Relaxed structures: Rb2NaRhI4Br2

In Rb2NaRhI4Br2, every Rb atom was replaced by K or Cs. Each began in the structure of Rb2NaRhI4Br2, and the atoms and the lattice relaxed within its symmetry.

Rb2NaRhI4Br2 (C2/m), relaxed in LDA (GPAW):
{"group": "C2/m", "cell": {"a": 12.855, "b": 7.571, "c": 7.03, "beta": 99.78}, "sites": [["Br", "4i", 0.1525, 0, 0.3265], ["I", "8j", 0.0975, 0.2479, 0.7337], ["Na", "2a", 0, 0, 0], ["Rb", "4i", 0.1519, 0.5, 0.3009], ["Rh", "2c", 0, 0, 0.5]]}

K2NaRhI4Br2 (C2/m), unstable to distortion according to a learned potential, relaxed in PBEsol (VASP):
{"group": "C2/m", "cell": {"a": 12.936, "b": 7.746, "c": 7.387, "beta": 98.17}, "sites": [["Br", "4i", 0.151, 0, 0.3251], ["I", "8j", 0.0932, 0.2428, 0.722], ["K", "4i", 0.155, 0.5, 0.3417], ["Na", "2a", 0, 0, 0], ["Rh", "2c", 0, 0, 0.5]]}

K2NaRhI4Br2 (C2/m), unstable to distortion according to a learned potential, relaxed in LDA (GPAW):
{"group": "C2/m", "cell": {"a": 12.611, "b": 7.555, "c": 7.075, "beta": 101.35}, "sites": [["Br", "4i", 0.155, 0, 0.3337], ["I", "8j", 0.0999, 0.2474, 0.7378], ["K", "4i", 0.1456, 0.5, 0.3223], ["Na", "2a", 0, 0, 0], ["Rh", "2c", 0, 0, 0.5]]}

K2NaRhI4Br2 (C2/m), unstable to distortion according to a learned potential, relaxed in r2SCAN+D3(BJ) (our DFT code):
{"group": "C2/m", "cell": {"a": 12.997, "b": 7.771, "c": 7.141, "beta": 101.6}, "sites": [["Br", "4i", 0.1533, 0, 0.3349], ["I", "8j", 0.0982, 0.2452, 0.7407], ["K", "4i", 0.147, 0.5, 0.3144], ["Na", "2a", 0, 0, 0], ["Rh", "2c", 0, 0, 0.5]]}

Cs2NaRhI4Br2 (C2/m), relaxed in PBEsol (VASP):
{"group": "C2/m", "cell": {"a": 13.575, "b": 7.796, "c": 7.281, "beta": 97.51}, "sites": [["Br", "4i", 0.145, 0, 0.3211], ["Cs", "4i", 0.1583, 0.5, 0.2969], ["I", "8j", 0.0899, 0.2427, 0.7217], ["Na", "2a", 0, 0, 0], ["Rh", "2c", 0, 0, 0.5]]}

Cs2NaRhI4Br2 (C2/m), relaxed in LDA (GPAW):
{"group": "C2/m", "cell": {"a": 13.236, "b": 7.612, "c": 6.973, "beta": 98.85}, "sites": [["Br", "4i", 0.1491, 0, 0.3224], ["Cs", "4i", 0.1548, 0.5, 0.2779], ["I", "8j", 0.0946, 0.2482, 0.7314], ["Na", "2a", 0, 0, 0], ["Rh", "2c", 0, 0, 0.5]]}

Cs2NaRhI4Br2 (C2/m), relaxed in r2SCAN+D3(BJ) (our DFT code):
{"group": "C2/m", "cell": {"a": 13.676, "b": 7.877, "c": 7.106, "beta": 98.91}, "sites": [["Br", "4i", 0.1463, 0, 0.3223], ["Cs", "4i", 0.1555, 0.5, 0.276], ["I", "8j", 0.0925, 0.2439, 0.7324], ["Na", "2a", 0, 0, 0], ["Rh", "2c", 0, 0, 0.5]]}

Cs2NaRhI4Br2 (C2/m), held on the lattice of Rb2NaRhI4Br2, relaxed in r2SCAN (our DFT code):
{"group": "C2/m", "cell": {"a": 13.433, "b": 7.926, "c": 7.311, "beta": 98.66}, "sites": [["Br", "4i", 0.147, 0, 0.3221], ["Cs", "4i", 0.155, 0.5, 0.2852], ["I", "8j", 0.0929, 0.2414, 0.7283], ["Na", "2a", 0, 0, 0], ["Rh", "2c", 0, 0, 0.5]]}

Cs2NaRhI4Br2 (C2/m), held on the lattice of Rb2NaRhI4Br2, relaxed in PBEsol (VASP):
{"group": "C2/m", "cell": {"a": 13.182, "b": 7.763, "c": 7.345, "beta": 97.68}, "sites": [["Br", "4i", 0.1481, 0, 0.321], ["Cs", "4i", 0.1565, 0.5, 0.2957], ["I", "8j", 0.0921, 0.2428, 0.7216], ["Na", "2a", 0, 0, 0], ["Rh", "2c", 0, 0, 0.5]]}

Cs2NaRhI4Br2 (C2/m), held on the lattice of Rb2NaRhI4Br2, relaxed in LDA (GPAW):
{"group": "C2/m", "cell": {"a": 12.856, "b": 7.574, "c": 7.033, "beta": 99.7}, "sites": [["Br", "4i", 0.152, 0, 0.3248], ["Cs", "4i", 0.1519, 0.5, 0.2753], ["I", "8j", 0.0975, 0.248, 0.7334], ["Na", "2a", 0, 0, 0], ["Rh", "2c", 0, 0, 0.5]]}

Cs2NaRhI4Br2 (C2/m), held on the lattice of Rb2NaRhI4Br2, relaxed in r2SCAN+D3(BJ) (our DFT code):
{"group": "C2/m", "cell": {"a": 13.257, "b": 7.799, "c": 7.109, "beta": 100.28}, "sites": [["Br", "4i", 0.1497, 0, 0.3262], ["Cs", "4i", 0.1516, 0.5, 0.2693], ["I", "8j", 0.0965, 0.2448, 0.7366], ["Na", "2a", 0, 0, 0], ["Rh", "2c", 0, 0, 0.5]]}
